Relaxed point defects in LuNbO4 (C2/c)

Each is one defect in a periodic cell, named by the atoms that it adds and removes. Nearby atoms may have rearranged, and its site needn't be the most stable one. Unless it was free, the lattice is the bulk crystal's, which may come from another functional.

One Nb vacancy (Lu12Nb11O48, net moment 1 μB), relaxed in r2SCAN:
71
Lattice="3.7229 -5.4167 7.4972 3.7229 5.4167 7.4972 0.6476 0 22.4739" pbc="T T T"
Nb 0.936 -1.195 2.857
O 1.205 -0.332 4.588
O 2.551 3.193 6.148
O 3.075 -2.143 6.91
O 2.92 0.612 6.862
O 3.032 1.425 7.953
O 0.793 -0.362 8.542
O 2.573 -2.397 9.954
Nb 1.297 -1.062 10.23
Lu 4.586 -1.352 10.302
O 2.92 0.127 10.327
O 3.171 3.119 10.573
O 4.456 -3.086 11.87
O 1.184 -0.306 12.088
Lu 2.934 1.326 12.114
O 4.624 -0.306 12.352
O 4.978 2.336 12.47
O 2.662 3.088 13.762
O 6.721 0.423 13.874
Nb 4.804 -1.18 14.046
Lu 4.695 3.991 14.08
O 2.924 0.271 14.217
O 3.454 -2.395 14.469
O 4.543 2.203 15.513
O 5.124 -0.509 15.8
Nb 3.045 1.193 15.914
Lu 6.581 1.363 15.94
O 1.234 -0.329 16.103
O 2.95 -2.263 17.349
O 3.373 0.411 17.611
Nb 1.43 -1.24 17.782
Lu 4.903 -1.289 17.923
O 6.549 0.347 18.007
O 3.485 3.211 18.154
O 4.621 -3.078 19.338
O 1.661 -0.346 19.446
Lu 3.213 1.49 19.628
Nb 6.735 1.223 19.699
O 4.762 -0.318 19.859
O 5.293 2.322 20.063
O 2.961 3.118 21.214
Lu 1.49 -1.323 21.448
O 6.86 0.313 21.373
Nb 4.935 -1.211 21.552
Lu 5.001 4.034 21.552
O 3.072 0.366 21.686
O 3.468 -2.29 21.926
O 4.72 2.292 23.098
O 5.141 -0.358 23.254
Nb 3.262 1.165 23.412
Lu 6.681 1.296 23.393
O 1.398 -0.43 23.575
O 5.335 -3.11 23.754
O 2.99 -2.336 24.936
O 3.474 0.333 25.13
Lu 5.149 -1.391 25.334
O 6.611 0.428 25.445
O 3.674 3.107 25.565
O 4.848 -3.097 26.828
Lu 3.462 1.455 27.094
Nb 6.93 1.162 27.172
O 5 -0.306 27.374
O 5.5 2.361 27.418
O 7.077 0.378 28.93
Nb 5.276 -1.157 29.102
O 4.818 2.101 30.429
O 5.635 -0.469 30.813
Lu 7.017 1.32 30.961
O 5.527 -3.17 31.228
O 6.955 0.34 32.973
Nb 7.089 1.237 34.641
